Relaxed point defects in Cu2ZnSiTe4 (I-42m)

Each is one defect in a periodic cell, named by the atoms that it adds and removes. Nearby atoms may have rearranged, and its site needn't be the most stable one. Unless it was free, the lattice is the bulk crystal's, which may come from another functional.

One interstitial H atom (Cu12HSi6Te24Zn6, charge +1), loosely relaxed in r2SCAN:
49
Lattice="2.9894 -8.9681 -5.9495 2.9894 8.9681 -5.9495 8.9681 -2.9894 5.9495" pbc="T T T"
Cu 5.981 -2.983 -8.936
Cu 9.003 -0.029 -8.846
Cu 5.661 3.247 -8.588
Te 4.536 -4.536 -7.515
Te 7.417 -1.463 -7.474
Te 4.469 1.375 -7.445
Si 6.079 -5.922 -6.04
Zn 3.029 -2.958 -5.966
Zn 9.001 -2.99 -5.953
Si 6.002 -0.005 -5.925
Si 11.951 -0.028 -5.947
Zn 8.991 2.969 -5.908
Si 5.978 5.993 -5.919
Te 4.7 -7.606 -4.597
Te 7.446 -4.527 -4.401
Te 13.385 -4.549 -4.399
Te 4.545 -1.45 -4.399
Te 10.503 -1.439 -4.398
Te 7.437 1.45 -4.39
Te 4.53 4.535 -4.408
H 3.722 -6.346 -3.817
Cu 8.972 -5.995 -2.992
Cu 5.988 -2.996 -2.985
Cu 11.92 -3.016 -3
Cu 2.992 -0.005 -2.996
Cu 8.959 -0.005 -2.961
Cu 5.994 3.007 -2.99
Cu 11.963 2.983 -2.974
Te 10.405 -10.406 -1.566
Te 1.562 -1.559 -1.557
Te 4.468 1.526 -1.579
Te 7.543 -7.516 -1.52
Te 10.403 -4.458 -1.545
Te 4.475 -4.408 -1.484
Te 7.529 -1.566 -1.54
Te 10.415 1.536 -1.546
Te 7.531 4.433 -1.544
Zn 11.843 5.876 -0.101
Si 8.976 -3.006 0.001
Zn 6.007 -0.01 -0.004
Zn 11.929 0.009 0.019
Si 8.967 2.974 -0.013
Te 10.407 -7.489 1.495
Te 10.41 -1.551 1.548
Te 7.525 1.538 1.534
Te 7.531 -4.434 1.554
Te 4.445 -1.526 1.557
Cu 5.978 -2.995 2.968
Cu 8.972 -0.003 2.958

One interstitial H atom (Cu12HSi6Te24Zn6, charge -1), loosely relaxed in r2SCAN:
49
Lattice="2.9894 -8.9681 -5.9495 2.9894 8.9681 -5.9495 8.9681 -2.9894 5.9495" pbc="T T T"
Cu 5.987 -2.952 -8.921
Cu 8.966 -0.019 -8.941
Te 4.506 -4.559 -7.552
Te 7.476 -1.489 -7.469
Te 4.564 1.405 -7.513
Zn 9.082 -3.119 -6.061
Si 5.954 -5.979 -5.978
Si 6.009 -0.034 -5.978
Si 11.941 -0.024 -5.964
Si 5.942 5.963 -5.965
Zn 8.935 2.981 -5.936
Te 7.377 -4.497 -4.456
Te 4.49 -1.428 -4.454
Te 4.529 -7.437 -4.433
Te 13.432 -4.459 -4.359
Te 10.475 -1.461 -4.449
Te 7.363 1.465 -4.407
Te 4.498 4.522 -4.438
Cu 8.915 -0.017 -3.053
Cu 2.991 -5.988 -3.001
Cu 8.868 -5.941 -2.988
Cu 5.926 -2.972 -3.01
Cu 11.914 -2.954 -2.976
Cu 2.933 0.03 -3.029
Cu 5.974 3.054 -2.932
Cu 8.859 5.885 -2.93
Te 10.485 1.466 -1.711
Te 4.415 -4.439 -1.554
Te 10.371 -4.431 -1.575
Te 1.525 -1.545 -1.571
Te 7.484 -1.538 -1.575
Te 4.394 1.544 -1.575
Te 10.35 -10.483 -1.536
Te 7.49 -7.528 -1.534
Te 7.627 4.255 -1.434
Zn 11.957 -5.984 -0.074
Zn 11.965 -0.007 -0.096
Si 8.934 -2.982 -0.029
Zn 5.917 -0.019 -0.015
Zn 11.939 5.963 -0.008
Si 9.406 2.503 0.361
H 10.282 1.614 1.212
Te 10.438 -7.531 1.487
Te 7.492 -4.415 1.527
Te 4.413 -1.584 1.53
Te 10.361 -1.504 1.497
Te 7.374 1.495 1.58
Cu 9 -5.963 2.878
Cu 8.843 -0.034 2.991

One interstitial H atom (Cu12HSi6Te24Zn6, atomic moments summing to 0.6 μB), loosely relaxed in r2SCAN:
49
Lattice="2.9894 -8.9681 -5.9495 2.9894 8.9681 -5.9495 8.9681 -2.9894 5.9495" pbc="T T T"
Cu 5.984 -2.947 -8.956
Cu 9.004 -0.047 -8.807
Cu 5.717 3.208 -8.649
Te 4.492 -4.455 -7.558
Te 4.492 1.39 -7.45
Te 7.425 -1.479 -7.449
Si 6.032 -5.894 -5.993
Zn 3.043 -2.947 -5.972
Zn 9.016 -2.988 -5.939
Si 6.004 -0.013 -5.922
Si 11.959 -0.007 -5.941
Zn 8.99 2.979 -5.914
Si 5.973 5.98 -5.92
Te 4.645 -7.754 -4.58
Te 7.519 -4.47 -4.38
Te 13.366 -4.546 -4.424
Te 4.556 -1.451 -4.39
Te 10.515 -1.434 -4.402
Te 7.442 1.448 -4.397
Te 4.527 4.531 -4.396
H 3.763 -6.368 -3.927
Cu 8.987 -5.987 -2.984
Cu 6.012 -2.988 -2.979
Cu 11.929 -3.007 -2.993
Cu 2.994 -0.016 -2.988
Cu 8.961 -0.011 -2.961
Cu 5.985 2.988 -2.981
Cu 11.96 2.979 -2.979
Cu 8.967 5.975 -2.974
Te 10.403 -10.388 -1.568
Te 1.555 -1.57 -1.554
Te 4.452 1.525 -1.569
Te 7.543 -7.506 -1.524
Te 10.422 -4.452 -1.529
Te 4.476 -4.406 -1.498
Te 7.517 -1.539 -1.512
Te 10.418 1.528 -1.54
Te 7.527 4.427 -1.548
Zn 11.814 5.872 -0.1
Si 8.976 -2.997 -0.004
Zn 5.954 0.006 -0.014
Zn 11.934 -0.001 0.026
Si 8.946 2.957 -0.007
Te 10.423 -7.48 1.501
Te 7.497 1.518 1.524
Te 7.529 -4.429 1.557
Te 10.41 -1.557 1.561
Te 4.433 -1.541 1.565
Cu 8.975 0.012 2.951
